Relaxed structures: Fd-3m La2Hf2O7(110) on P42/mnm MgF2(100)

1 cell of La2Hf2O7(110) on 6 of MgF2(100), with [1-10] along [01-2]; the film is strained by +4.6% and −2.3% in the plane and −0.6% along its normal. The learned potential PET-MAD placed the film on the substrate, for up to three pairs of terminations. DFT then relaxed up to 6 Å on each side of the interface, with the rest of the substrate held and the rest of the film rigid, and the same atoms of each slab alone.

The strained slab of Fd-3m La2Hf2O7(110) alone (20 Hf, 20 La and 70 O atoms), relaxed in r2SCAN+rVV10:
110
Lattice="6.0533 4.5863 0 -6.0533 9.1727 0 0 0 33.6" pbc="T T F"
O -0.393 1.313 7.228
O 2.927 3.866 7.169
La -3.911 10.636 7.412
Hf 4.934 3.985 7.541
O -5.146 8.121 7.692
O -1.479 11.042 7.843
O -2.867 8.962 8.969
La -1.024 2.636 9.141
O 1.386 2.511 9.246
La 1.964 4.936 9.213
O -0.427 5.067 9.243
O 4.534 4.566 9.337
O 2.775 7.1 9.258
Hf -4.188 7.402 9.307
O 0.946 10.129 9.262
Hf -1.037 9.812 9.391
O -3.013 6.366 10.662
O -0.548 8.188 10.656
O -5.067 8.315 10.789
La 1.989 8.482 10.877
O -1.556 10.962 10.893
Hf -1.001 6.033 10.96
La 1.933 1.704 11.301
Hf 5 3.943 11.256
O -0.575 1.347 11.517
O -1.564 4.097 11.54
O 2.99 4.05 11.495
O 0.97 5.938 11.481
Hf -1.086 2.739 13.04
O 0.97 3.127 13.034
Hf 1.967 5.043 13.033
O -1.501 6.847 12.983
La -4.061 7.226 13.044
La -1.029 9.34 13.015
O -3.339 9.499 13.039
O 1.272 9.557 12.966
O -0.505 12.344 13.031
O 3.007 6.82 13.086
O -0.573 1.327 14.568
O -1.514 4.067 14.567
O 2.994 4.051 14.579
O 0.973 5.928 14.581
La 1.983 1.549 14.912
Hf 5.009 3.844 14.912
Hf -1.042 6.135 14.914
La 1.982 8.428 14.913
O -3.057 6.348 15.249
O -5.081 8.22 15.246
O -0.572 8.208 15.258
O -1.514 10.944 15.256
La -1.043 2.694 16.799
O 1.26 2.724 16.799
O 4.536 4.575 16.8
La 1.983 4.988 16.799
O -0.567 5.401 16.799
Hf -4.072 7.282 16.799
O 2.707 7.255 16.8
O -3.066 9.156 16.803
Hf -1.045 9.578 16.797
O 0.978 9.996 16.797
O -0.573 8.207 18.34
O -1.514 10.946 18.339
O -3.06 6.344 18.351
O -5.08 8.221 18.353
La 1.982 1.548 18.685
Hf 5.011 3.841 18.686
Hf -1.044 6.137 18.684
La 1.983 8.429 18.684
O -0.572 1.329 19.03
O -1.514 4.064 19.028
O 2.996 4.055 19.021
O 0.972 5.927 19.018
Hf -1.045 2.699 20.57
O 0.978 3.117 20.569
Hf 1.981 4.989 20.571
O -1.517 6.868 20.572
O 2.988 6.863 20.575
La -4.07 7.282 20.572
O -3.346 9.548 20.572
La -1.043 9.573 20.571
O 1.26 9.604 20.571
O -0.567 12.28 20.571
O -0.556 1.312 22.058
O 2.987 4.013 22.104
O -1.527 4.085 22.051
O 0.972 5.903 22.109
La 1.918 1.706 22.334
Hf 4.994 3.928 22.372
Hf -1.014 6.058 22.576
La 1.996 8.45 22.637
O -1.548 10.956 22.718
O -5.074 8.294 22.791
O -3.024 6.367 22.901
O -0.537 8.192 22.922
Hf -1.026 9.787 24.216
O 4.517 4.588 24.252
O -0.442 5.1 24.34
O 2.768 7.116 24.301
Hf -4.195 7.388 24.29
O 0.956 10.118 24.335
O 1.37 2.513 24.364
La 1.926 4.975 24.378
La -1.048 2.701 24.492
O -2.872 8.953 24.619
O -1.495 11.043 25.746
O -5.177 8.119 25.885
Hf 4.925 4.008 26.053
La -3.883 10.683 26.186
O -0.448 1.335 26.384
O 2.906 3.859 26.424
